Relaxed point defects in K2SrCu2Ge2Se6 (C2)

Each is one defect in a periodic cell, named by the atoms that it adds and removes. Nearby atoms may have rearranged, and its site needn't be the most stable one. Unless it was free, the lattice is the bulk crystal's, which may come from another functional.

Ge in place of one Cu atom (Cu19Ge21K20Se60Sr10, charge +1), relaxed in r2SCAN+rVV10:
130
Lattice="-4.5896 12.0422 -8.5846 -4.5896 -12.0422 -8.5846 -12.782 6.0211 8.672" pbc="T T T"
Ge -9.187 -0.101 -15.942
K -10.363 -2.147 -12.87
K -10.372 2.033 -12.853
K -6.866 3.849 -12.837
Se -5.796 -6.137 -10.646
Se -5.742 -2.062 -10.594
Se -9.294 -0.04 -10.565
Se -5.809 5.966 -10.566
Se -9.233 -4.207 -10.53
Se -12.731 1.815 -10.499
Se -5.778 1.811 -10.525
Se -16.108 3.948 -10.478
Se -9.159 3.944 -10.513
Se -12.762 5.975 -10.542
Se -9.254 7.835 -10.523
Cu -8.079 1.912 -9.96
Cu -15.028 1.912 -9.923
Cu -11.55 7.926 -9.928
Ge -8.036 -6.121 -9.835
Ge -11.54 -0.096 -9.77
Ge -15.008 5.925 -9.754
Ge -8.058 5.923 -9.786
Sr -8.13 -2.078 -8.584
Sr -11.542 3.924 -8.554
Sr -8.067 9.933 -8.562
Sr -18.482 3.908 -8.518
Ge -4.601 -4.121 -7.796
Ge -8.065 -6.146 -7.39
Ge -4.635 -0.086 -7.416
Ge -11.547 -0.089 -7.33
Ge -15.018 5.929 -7.316
Ge -8.072 5.924 -7.347
Cu -11.529 -4.102 -7.163
Cu -8.049 1.915 -7.178
Cu -4.581 7.937 -7.19
Cu -15.006 1.919 -7.139
Cu -18.478 7.946 -7.123
Cu -11.529 7.945 -7.149
Se -6.957 -8.089 -6.634
Se -10.286 -6.046 -6.58
Se -6.85 -4.213 -6.556
Se -10.451 -2.072 -6.587
Se -6.853 -0.064 -6.595
Se -13.793 -0.045 -6.552
Se -17.302 1.808 -6.56
Se -10.343 1.82 -6.606
Se -20.863 3.946 -6.558
Se -6.961 3.944 -6.631
Se -13.919 3.951 -6.595
Se -10.321 5.977 -6.571
Se -13.826 7.839 -6.573
Se -6.877 7.832 -6.609
Se -10.446 9.98 -6.605
Se -6.847 11.999 -6.587
Se -17.27 5.986 -6.543
Se -20.767 7.828 -6.511
K -12.677 2.042 -4.27
K -5.779 2.04 -4.273
K -2.326 3.822 -4.33
K -16.201 3.883 -4.267
K -9.233 3.881 -4.269
K -9.247 8.061 -4.262
K -9.245 -8.173 -4.25
K -9.288 -3.974 -4.217
K -2.269 -3.972 -4.243
K -12.729 -2.145 -4.238
K -5.783 -2.122 -4.22
K -19.681 2.008 -4.249
K -16.184 8.064 -4.232
K -12.716 9.9 -4.24
K -12.717 14.076 -4.238
Se -4.693 -0.043 -1.962
Se -1.192 1.792 -1.977
Se -8.158 5.976 -1.951
Se -15.111 -6.063 -1.91
Se -11.618 -4.199 -1.895
Se -14.996 -2.063 -1.866
Se -8.042 -2.077 -1.891
Se -1.082 -2.084 -1.921
Se -11.641 -0.049 -1.921
Se -8.139 1.814 -1.929
Se -15.038 1.859 -1.936
Se -4.568 3.942 -1.907
Se -11.495 3.954 -1.908
Se -15.124 5.961 -1.928
Se -11.613 7.838 -1.903
Se -14.995 9.963 -1.878
Se -8.034 9.958 -1.905
Se -11.642 11.993 -1.937
Se -15.084 13.852 -1.887
Cu -17.382 1.899 -1.475
Cu -3.48 1.908 -1.366
Cu -6.944 7.931 -1.359
Cu -13.912 -4.104 -1.316
Cu -10.431 1.913 -1.341
Cu -13.912 7.928 -1.337
Cu -17.375 13.939 -1.288
Ge -13.894 -0.081 -1.182
Ge -6.943 -0.092 -1.18
Ge -17.373 5.905 -1.182
Ge -10.404 5.936 -1.17
Ge -13.887 11.942 -1.156
Sr -6.962 3.912 0.035
Sr -13.835 3.963 0.049
Sr -10.424 9.943 0.048
Sr -17.37 -2.186 0.072
Sr -10.42 -2.112 0.061
Sr -17.365 9.941 0.084
Ge -13.879 -0.072 1.262
Ge -6.957 -0.088 1.258
Ge -10.42 5.925 1.271
Ge -13.905 11.941 1.283
Cu -10.418 1.922 1.446
Cu -3.464 1.919 1.412
Cu -13.887 7.932 1.449
Se -12.83 -2.052 2.015
Se -9.21 -0.042 2.032
Se -12.721 1.84 2.022
Se -5.76 1.827 1.99
Se -9.328 3.949 1.997
Se -16.181 7.784 2.035
Se -9.231 7.838 2.006
Se -12.809 9.96 2.008
Se -16.154 -0.021 2.116
Se -16.312 3.917 2.058
Se -12.672 5.978 2.064
Se -16.156 11.987 2.056
K -11.583 3.881 4.382
K -11.596 8.062 4.359
Ge -12.765 5.918 7.459

One K vacancy (Cu20Ge20K19Se60Sr10, charge -1), relaxed in r2SCAN+rVV10:
129
Lattice="-4.5896 12.0422 -8.5846 -4.5896 -12.0422 -8.5846 -12.782 6.0211 8.672" pbc="T T T"
Ge -9.207 -0.067 -16.004
K -6.921 -3.943 -12.902
K -10.364 -1.894 -12.873
K -7.17 3.734 -12.935
K -13.541 3.726 -12.787
Se -5.82 -6.036 -10.603
Se -5.86 5.933 -10.608
Se -9.268 -4.174 -10.535
Se -12.607 -2.059 -10.458
Se -5.692 -2.067 -10.518
Se -9.271 0.007 -10.49
Se -5.797 1.837 -10.542
Se -16.069 3.941 -10.502
Se -9.236 3.967 -10.507
Se -12.733 5.973 -10.486
Se -9.256 7.855 -10.507
Se -12.741 1.814 -10.372
Cu -15.038 1.893 -9.879
Cu -8.094 1.984 -9.946
Cu -11.548 7.947 -9.91
Ge -8.063 -6.079 -9.796
Ge -8.1 5.908 -9.786
Ge -11.502 -0.076 -9.729
Ge -14.987 5.913 -9.741
Sr -8.082 -2.084 -8.559
Sr -18.482 3.93 -8.553
Sr -4.617 3.936 -8.599
Sr -8.047 9.958 -8.575
Sr -11.521 3.91 -8.485
Ge -8.021 -6.132 -7.352
Ge -4.603 -0.081 -7.364
Ge -11.536 -0.116 -7.291
Ge -15.011 5.912 -7.302
Ge -8.064 5.961 -7.343
Cu -4.578 -4.079 -7.187
Cu -8.065 1.941 -7.157
Cu -18.453 7.906 -7.159
Cu -4.58 7.954 -7.186
Cu -11.482 -4.159 -7.098
Cu -14.989 1.906 -7.134
Cu -11.537 7.955 -7.136
Se -20.755 7.843 -6.68
Se -6.853 12.063 -6.668
Se -6.889 -8.073 -6.633
Se -6.876 -4.182 -6.62
Se -10.43 -2.097 -6.562
Se -6.844 -0.027 -6.572
Se -17.3 1.828 -6.587
Se -13.916 3.943 -6.552
Se -20.874 3.977 -6.599
Se -6.973 3.974 -6.61
Se -13.835 7.835 -6.558
Se -6.867 7.871 -6.593
Se -10.435 9.982 -6.605
Se -10.258 -6.116 -6.518
Se -13.787 -0.059 -6.502
Se -10.35 1.797 -6.526
Se -17.26 5.955 -6.531
Se -10.307 6.006 -6.535
Se -17.424 9.959 -6.536
K -2.319 -4.026 -4.312
K -5.774 -2.145 -4.265
K -5.77 2.059 -4.271
K -9.22 -4.021 -4.232
K -12.694 -2.163 -4.221
K -12.716 2.039 -4.221
K -16.203 3.859 -4.214
K -9.241 3.888 -4.243
K -16.228 8.063 -4.21
K -9.211 8.091 -4.234
K -12.721 9.886 -4.239
K -12.69 14.101 -4.241
Se -15.12 -6.081 -1.972
Se -1.1 -2.109 -1.98
Se -4.692 -0.028 -1.979
Se -1.184 1.797 -2.035
Se -11.604 -4.213 -1.873
Se -14.978 -2.07 -1.902
Se -8.051 -2.064 -1.886
Se -11.629 -0.045 -1.921
Se -15.074 1.821 -1.881
Se -8.128 1.833 -1.9
Se -11.515 3.947 -1.875
Se -4.568 3.975 -1.938
Se -15.133 5.973 -1.911
Se -8.164 5.98 -1.933
Se -11.606 7.845 -1.884
Se -14.996 9.947 -1.863
Se -11.652 11.985 -1.935
Se -15.106 13.838 -1.889
Cu -3.469 1.945 -1.41
Cu -13.917 -4.12 -1.342
Cu -17.374 1.927 -1.311
Cu -10.425 1.911 -1.315
Cu -13.904 7.916 -1.302
Cu -6.959 7.937 -1.316
Cu -17.414 13.9 -1.313
Ge -13.882 -0.099 -1.152
Ge -6.933 -0.086 -1.18
Ge -10.413 5.929 -1.161
Ge -13.899 11.933 -1.16
Ge -17.387 5.945 -1.133
Sr -17.388 -2.111 0.017
Sr -10.439 -2.106 0.084
Sr -13.906 3.923 0.074
Sr -6.921 3.935 0.052
Sr -10.402 9.96 0.061
Ge -13.912 -0.11 1.286
Ge -6.932 -0.073 1.259
Ge -10.426 5.93 1.276
Ge -13.907 11.954 1.279
Cu -10.419 1.914 1.448
Cu -3.447 1.999 1.359
Cu -13.892 7.947 1.469
Se -16.173 -0.045 2.016
Se -9.186 -0.037 2.036
Se -12.719 1.81 2.012
Se -5.739 1.839 1.993
Se -9.33 3.946 1.987
Se -16.271 3.973 2.044
Se -12.678 5.981 2.05
Se -9.214 7.835 2.003
Se -16.193 7.86 2.03
Se -12.801 9.98 2.007
Se -16.156 12.003 2.059
K -11.611 3.847 4.345
K -11.589 8.066 4.342
K -15.078 9.915 4.371
Ge -12.782 5.903 7.4

K in place of one Sr atom (Cu20Ge20K21Se60Sr9, charge -1), relaxed in r2SCAN+rVV10:
130
Lattice="-4.5896 12.0422 -8.5846 -4.5896 -12.0422 -8.5846 -12.782 6.0211 8.672" pbc="T T T"
Ge -9.174 -0.056 -15.95
K -6.903 -3.941 -12.895
K -10.353 -2.13 -12.858
K -10.349 2.049 -12.856
K -6.898 3.891 -12.885
Se -5.818 -6.021 -10.646
Se -5.807 5.968 -10.562
Se -9.259 -4.203 -10.512
Se -5.67 -2.068 -10.522
Se -9.278 -0.045 -10.538
Se -12.724 1.818 -10.495
Se -5.775 1.83 -10.538
Se -9.149 3.943 -10.487
Se -12.742 5.958 -10.535
Se -9.25 7.843 -10.498
Se -16.102 3.932 -10.445
Cu -15.018 1.896 -9.9
Cu -8.066 1.906 -9.93
Cu -11.549 7.922 -9.918
Ge -8.015 -6.107 -9.797
Ge -11.528 -0.094 -9.768
Ge -8.053 5.929 -9.777
Ge -14.987 5.913 -9.746
K -4.599 -8.168 -8.588
Sr -8.048 -2.117 -8.569
Sr -4.59 3.92 -8.584
Sr -8.051 9.959 -8.557
Sr -18.507 3.938 -8.518
Sr -11.533 3.914 -8.544
Ge -4.585 -0.076 -7.365
Ge -8.047 -6.132 -7.346
Ge -11.537 -0.096 -7.33
Ge -15.008 5.912 -7.307
Ge -8.073 5.93 -7.337
Cu -11.532 -4.099 -7.158
Cu -4.571 -4.084 -7.176
Cu -8.051 1.928 -7.164
Cu -4.596 7.931 -7.198
Cu -14.996 1.92 -7.135
Cu -18.47 7.938 -7.12
Cu -11.529 7.943 -7.148
Se -10.316 -6.054 -6.593
Se -6.875 -4.198 -6.607
Se -10.433 -2.071 -6.614
Se -13.788 -0.049 -6.556
Se -6.837 -0.037 -6.592
Se -17.299 1.83 -6.579
Se -10.351 1.82 -6.588
Se -20.894 3.941 -6.585
Se -13.898 3.943 -6.572
Se -6.965 3.957 -6.611
Se -10.323 5.973 -6.561
Se -13.825 7.834 -6.578
Se -6.888 7.842 -6.599
Se -10.443 9.974 -6.605
Se -6.842 12.016 -6.584
Se -7.015 -8.084 -6.54
Se -17.253 5.967 -6.534
Se -20.721 7.768 -6.43
K -9.236 -4.007 -4.267
K -5.771 -2.157 -4.274
K -5.755 2.042 -4.264
K -9.244 3.866 -4.251
K -9.242 8.065 -4.255
K -9.287 -8.164 -4.249
K -12.676 -2.151 -4.246
K -12.717 2.017 -4.232
K -16.188 3.862 -4.218
K -16.206 8.06 -4.228
K -12.721 9.891 -4.242
K -12.725 14.085 -4.238
Se -1.24 1.729 -2.086
Se -14.955 -2.066 -1.958
Se -4.711 -0.059 -1.965
Se -8.171 5.974 -1.957
Se -15.116 -6.058 -1.925
Se -11.592 -4.224 -1.908
Se -8.056 -2.093 -1.9
Se -1.068 -2.102 -1.901
Se -11.64 -0.041 -1.912
Se -15.079 1.812 -1.894
Se -8.14 1.811 -1.912
Se -11.519 3.943 -1.892
Se -4.558 3.955 -1.922
Se -15.116 5.981 -1.914
Se -11.606 7.842 -1.91
Se -14.991 9.968 -1.874
Se -8.041 9.969 -1.906
Se -11.637 11.988 -1.94
Se -15.074 13.858 -1.892
Cu -13.898 -4.082 -1.365
Cu -3.49 1.905 -1.39
Cu -17.374 1.905 -1.302
Cu -10.435 1.909 -1.316
Cu -13.903 7.936 -1.32
Cu -6.961 7.929 -1.348
Cu -17.362 13.931 -1.28
Ge -13.907 -0.121 -1.156
Ge -6.955 -0.11 -1.183
Ge -10.419 5.923 -1.178
Ge -13.885 11.947 -1.157
Ge -17.365 5.937 -1.133
Sr -6.932 3.921 0.029
Sr -10.42 9.94 0.046
Sr -10.447 -2.11 0.056
Sr -13.907 3.9 0.062
Ge -13.949 -0.09 1.295
Ge -6.973 -0.097 1.257
Ge -10.429 5.929 1.262
Ge -13.901 11.954 1.283
Cu -3.48 1.94 1.438
Cu -10.418 1.92 1.451
Cu -13.889 7.943 1.461
Se -12.814 -2.061 2.017
Se -9.22 -0.053 2.042
Se -12.711 1.816 2.014
Se -5.783 1.813 1.994
Se -16.269 3.974 2.04
Se -9.324 3.953 1.987
Se -12.681 5.975 2.028
Se -9.243 7.846 1.998
Se -16.184 7.862 2.046
Se -12.801 9.976 2.003
Se -16.15 0.001 2.133
Se -16.15 11.999 2.06
K -15.06 2.066 4.399
K -11.615 3.884 4.358
K -11.611 8.061 4.358
K -15.065 9.912 4.39
Ge -12.784 5.951 7.439

One Cu vacancy (Cu19Ge20K20Se60Sr10, charge -1), relaxed in r2SCAN+rVV10:
129
Lattice="-4.5896 12.0422 -8.5846 -4.5896 -12.0422 -8.5846 -12.782 6.0211 8.672" pbc="T T T"
Ge -9.189 -0.078 -15.949
K -6.899 -3.969 -12.871
K -10.342 2.051 -12.853
K -10.348 -2.137 -12.84
Se -5.838 -6.057 -10.581
Se -5.698 -2.015 -10.573
Se -5.777 1.841 -10.552
Se -5.818 6.023 -10.586
Se -9.262 -4.193 -10.497
Se -9.258 -0.065 -10.511
Se -12.714 1.814 -10.5
Se -16.1 3.938 -10.457
Se -9.142 3.952 -10.489
Se -12.759 5.976 -10.527
Se -9.259 7.857 -10.514
Cu -15.01 1.904 -9.902
Cu -8.068 1.906 -9.931
Cu -11.552 7.937 -9.931
Ge -11.512 -0.094 -9.757
Ge -8.058 5.949 -9.787
Ge -8.075 -6.108 -9.747
Ge -15.007 5.928 -9.748
Sr -4.616 3.95 -8.601
Sr -8.064 9.962 -8.573
Sr -4.574 -8.019 -8.524
Sr -7.986 -2.162 -8.503
Sr -18.498 3.933 -8.521
Sr -11.533 3.923 -8.549
Ge -8.109 -6.068 -7.299
Ge -11.54 -0.088 -7.32
Ge -4.553 -0.077 -7.338
Ge -15.024 5.928 -7.309
Ge -8.072 5.951 -7.345
Cu -8.06 1.955 -7.152
Cu -11.537 7.945 -7.15
Cu -4.585 7.954 -7.194
Cu -11.552 -4.088 -7.129
Cu -15.004 1.928 -7.127
Cu -18.481 7.946 -7.107
Se -3.613 -2.085 -6.693
Se -7.02 -8.095 -6.637
Se -10.385 -6.08 -6.559
Se -6.843 -4.278 -6.577
Se -10.438 -2.066 -6.607
Se -13.793 -0.04 -6.55
Se -6.832 0.007 -6.603
Se -17.305 1.842 -6.563
Se -10.362 1.836 -6.585
Se -20.867 3.965 -6.556
Se -13.909 3.957 -6.587
Se -6.971 3.985 -6.603
Se -10.322 5.985 -6.564
Se -13.832 7.841 -6.577
Se -6.883 7.868 -6.613
Se -17.343 9.949 -6.574
Se -10.443 9.972 -6.606
Se -6.846 11.998 -6.576
Se -17.271 5.97 -6.529
Se -20.779 7.855 -6.547
K -9.25 -8.161 -4.253
K -9.231 -4.004 -4.283
K -2.34 -3.912 -4.346
K -5.793 -2.169 -4.332
K -5.762 2.048 -4.275
K -2.297 3.886 -4.284
K -12.717 -2.141 -4.228
K -12.719 2.043 -4.229
K -16.177 3.884 -4.211
K -9.264 3.878 -4.241
K -16.195 8.05 -4.21
K -9.24 8.069 -4.247
K -19.659 9.93 -4.224
K -12.725 9.893 -4.235
K -12.723 14.091 -4.238
Se -1.11 -2.035 -1.962
Se -4.696 -0.044 -1.982
Se -15.13 -6.065 -1.926
Se -11.618 -4.213 -1.903
Se -14.993 -2.079 -1.853
Se -8.036 -2.073 -1.925
Se -11.649 -0.048 -1.93
Se -15.078 1.807 -1.904
Se -8.153 1.806 -1.921
Se -1.183 1.87 -1.907
Se -4.578 3.958 -1.929
Se -15.111 5.978 -1.902
Se -8.184 5.976 -1.941
Se -11.614 7.841 -1.895
Se -14.989 9.971 -1.858
Se -8.039 9.974 -1.895
Se -11.647 12.003 -1.933
Se -15.083 13.873 -1.893
Se -11.545 3.941 -1.848
Cu -17.399 1.949 -1.476
Cu -3.491 1.92 -1.372
Cu -13.914 -4.117 -1.297
Cu -10.445 1.908 -1.309
Cu -13.909 7.931 -1.293
Cu -6.968 7.928 -1.326
Cu -17.384 14.002 -1.331
Ge -6.94 -0.096 -1.19
Ge -10.431 5.923 -1.155
Ge -13.892 -0.099 -1.113
Ge -17.362 5.96 -1.11
Ge -13.896 11.957 -1.148
Sr -10.408 -2.103 0.035
Sr -6.957 3.908 0.029
Sr -13.975 3.902 0.121
Sr -10.425 9.95 0.05
Ge -13.92 -0.125 1.335
Ge -6.963 -0.096 1.253
Ge -10.447 5.941 1.284
Ge -13.905 11.969 1.292
Cu -3.485 1.909 1.411
Cu -10.406 1.934 1.46
Cu -13.885 7.966 1.488
Se -9.208 -0.044 2.034
Se -12.695 1.802 2.024
Se -5.776 1.812 1.994
Se -9.328 3.971 2.005
Se -16.188 7.911 2.03
Se -9.266 7.861 2.02
Se -12.792 10.002 2.024
Se -16.101 0.014 2.103
Se -12.698 5.985 2.056
Se -16.155 12.013 2.064
K -11.617 3.872 4.348
K -11.624 8.071 4.376
Ge -12.785 5.955 7.452
